Relaxed structures from a DFT study of the etch step (*N)3Si(NH2) + H2O(g) → (*N)3Si(OH) + NH3(g) (H2O replacing NH2) on amorphous Si3N4 with 4.3 NH2 and 4.3 NH per nm²

They can include metastable forms, forms that only their symmetry keeps from distorting, and reference structures, such as a clean host or a free molecule. Many lattices were held, and may come from another functional. Learned potentials proposed many of the starting structures, and made any amorphous part.

A slab (27 H, 45 N, 1 O and 31 Si atoms), relaxed in r2SCAN+rVV10 with the first 39 atoms held:
104
Lattice="10.7284 0 0 0.5929 10.8538 0 0 0 25" pbc="T T F"
H 2.188 4.547 6
H 5.754 2.33 6.18
H 10.494 4.26 6.169
H 3.997 7.335 6.398
H 6.981 8.052 6.418
H 3.483 2.948 6.589
H 6.258 10.457 6.727
H 5.228 4.858 6.786
Si 1.007 4.578 6.898
H 1.956 8.568 7.009
H 10.335 1.802 7.178
N 3.734 6.919 7.282
Si 5.192 1.868 7.478
N 3.711 2.662 7.536
N 8.811 6.255 7.483
H 2.967 10.382 7.474
N 5.474 0.144 7.553
H 8.732 0.884 7.606
H 11.187 8.916 7.608
N 0.959 6.191 7.706
Si 7.428 7.49 7.714
N 8.138 0.096 7.828
Si 4.791 5.75 7.882
Si 2.231 7.385 7.867
N 10.335 8.554 8.019
N 1.193 3.546 8.276
Si 10.277 6.88 8.401
N 3.258 10.443 8.433
Si 10.619 2.415 8.501
N 6.178 6.616 8.522
Si 6.696 0.455 8.708
N 6.376 2.136 8.84
Si 2.89 3.427 8.774
Si 9.291 9.658 8.783
Si 8.696 4.95 8.914
N 7.897 8.588 8.904
N 9.094 3.269 8.985
N 3.942 4.813 9.137
N 2.371 7.853 9.543
Si 2.262 0.794 9.615
N 0.54 1.141 9.565
Si 3.486 9.26 9.63
Si 7.495 3.03 9.836
N 9.801 5.959 9.783
N 7.273 4.741 9.89
N 3.083 2.257 9.99
N 4.981 8.627 9.998
Si 6.639 8.919 10.039
Si 6.427 6.201 10.216
N 7.104 10.532 10.345
N 9.647 10.521 10.315
Si 3.925 5.096 10.825
N 3.426 10.56 10.808
Si 10.524 0.271 10.9
Si 1.965 7.071 11.107
N 7.038 7.592 11.099
N 5.015 6.285 11.249
N 2.305 5.347 11.296
Si 10.037 5.75 11.445
N 7.788 2.46 11.457
Si 8.428 10.335 11.511
Si 3.664 2.445 11.609
N 4.646 3.787 11.586
Si 4.702 7.947 11.614
N 0.963 9.694 11.626
N 11.105 7.062 11.733
N 10.525 4.114 11.816
N 3.038 8 12.138
N 4.742 1.266 12.24
N 10.48 1.363 12.272
Si 9.431 2.778 12.271
Si 4.375 10.704 12.263
Si 1.453 4.25 12.372
Si 10.643 8.571 12.424
N 8.963 8.863 12.377
Si 6.451 1.771 12.54
H 5.102 4.01 12.467
N 8.722 6.02 12.503
Si 7.923 7.51 12.542
N 2.231 2.694 12.559
N 5.264 9.279 12.588
Si 2.14 9.36 12.849
N 7.39 0.39 12.899
Si 1.276 1.402 13.217
H 8.602 5.334 13.241
N 2.94 10.832 13.32
H 5.769 9.119 13.454
H 7.858 10.669 13.721
N 6.194 2.865 13.831
N 9.007 3.211 13.905
O 1.452 4.925 13.885
N 0.872 8.761 13.88
N 7.041 7.639 14.035
H 6.924 3.465 14.187
H 6.403 6.883 14.255
H 8.588 2.452 14.433
H 5.386 2.769 14.424
H 9.837 3.505 14.412
H 1.021 7.975 14.502
H 1.376 4.233 14.557
N 0.826 1.878 14.828
H 7.634 7.803 14.84
H 10.719 1.414 15.168
H 1.568 1.676 15.49

A slab (27 H, 45 N, 1 O and 31 Si atoms), relaxed in r2SCAN+rVV10 with the first 39 atoms held:
104
Lattice="10.7284 0 0 0.5929 10.8538 0 0 0 25" pbc="T T F"
H 2.188 4.547 6
H 5.754 2.33 6.18
H 10.494 4.261 6.169
H 3.997 7.335 6.398
H 6.981 8.052 6.418
H 3.483 2.948 6.589
H 6.258 10.457 6.727
H 5.228 4.859 6.786
Si 1.007 4.577 6.898
H 1.956 8.568 7.009
H 10.335 1.802 7.179
N 3.734 6.919 7.282
Si 5.192 1.868 7.478
N 3.711 2.662 7.536
N 8.811 6.255 7.483
H 2.967 10.382 7.474
N 5.474 0.144 7.553
H 8.732 0.884 7.606
H 11.187 8.916 7.608
N 0.959 6.191 7.706
Si 7.428 7.49 7.714
N 8.138 0.096 7.828
Si 4.791 5.75 7.882
Si 2.231 7.385 7.867
N 10.335 8.554 8.019
N 1.193 3.546 8.275
Si 10.277 6.88 8.401
N 3.258 10.443 8.433
Si 10.619 2.415 8.501
N 6.178 6.616 8.522
Si 6.697 0.455 8.707
N 6.376 2.136 8.839
Si 2.889 3.427 8.774
Si 9.291 9.658 8.783
Si 8.696 4.95 8.914
N 7.897 8.588 8.904
N 9.094 3.269 8.985
N 3.942 4.813 9.137
N 2.371 7.853 9.543
Si 2.259 0.794 9.618
N 0.537 1.135 9.561
Si 3.487 9.261 9.627
Si 7.496 3.029 9.838
N 9.801 5.965 9.788
N 7.274 4.741 9.892
N 3.07 2.263 10.002
N 4.979 8.624 9.998
Si 6.638 8.916 10.039
Si 6.425 6.2 10.216
N 7.099 10.531 10.343
N 9.642 10.52 10.316
Si 3.921 5.097 10.821
N 3.426 10.556 10.806
Si 10.523 0.266 10.898
Si 1.963 7.069 11.1
N 7.04 7.589 11.097
N 5.013 6.285 11.249
N 2.295 5.344 11.263
Si 10.031 5.741 11.448
N 7.786 2.456 11.457
Si 8.421 10.338 11.51
Si 3.65 2.454 11.625
N 4.635 3.793 11.594
Si 4.697 7.945 11.615
N 0.962 9.675 11.604
N 10.523 4.109 11.818
N 11.111 7.046 11.772
N 3.03 7.99 12.146
N 4.736 1.271 12.241
N 10.484 1.352 12.269
Si 9.431 2.768 12.281
Si 4.375 10.707 12.262
Si 1.45 4.257 12.373
Si 10.634 8.575 12.424
N 8.957 8.862 12.375
Si 6.446 1.775 12.542
H 5.096 4.017 12.471
N 8.722 6.018 12.512
Si 7.919 7.506 12.543
N 2.224 2.714 12.595
N 5.261 9.278 12.585
Si 2.141 9.371 12.836
N 7.379 0.388 12.898
Si 1.269 1.409 13.238
H 8.593 5.32 13.24
N 2.939 10.835 13.309
H 5.758 9.116 13.455
H 7.849 10.671 13.723
N 6.193 2.874 13.827
H 1.297 5.901 13.826
N 9.009 3.212 13.909
O 1.475 4.954 13.873
N 0.857 8.818 13.875
N 7.035 7.636 14.035
H 6.933 3.457 14.19
H 6.41 6.869 14.26
H 8.586 2.443 14.422
H 5.388 2.778 14.426
H 9.874 3.424 14.407
H 0.953 8.171 14.645
N 0.769 1.853 14.822
H 7.624 7.812 14.84
H 0.156 1.185 15.275
H 1.527 2.085 15.451
